Relaxed crystal structures

Nd5CuTe4 (I4/m), relaxed in r2SCAN+rVV10:
{"group": "I4/m", "cell": {"a": 9.855, "c": 6.293}, "sites": [["Nd", "2a", 0, 0, 0], ["Nd", "8h", 0.2218, 0.4031, 0], ["Cu", "2b", 0, 0, 0.5], ["Te", "8h", 0.0905, 0.6943, 0]]}
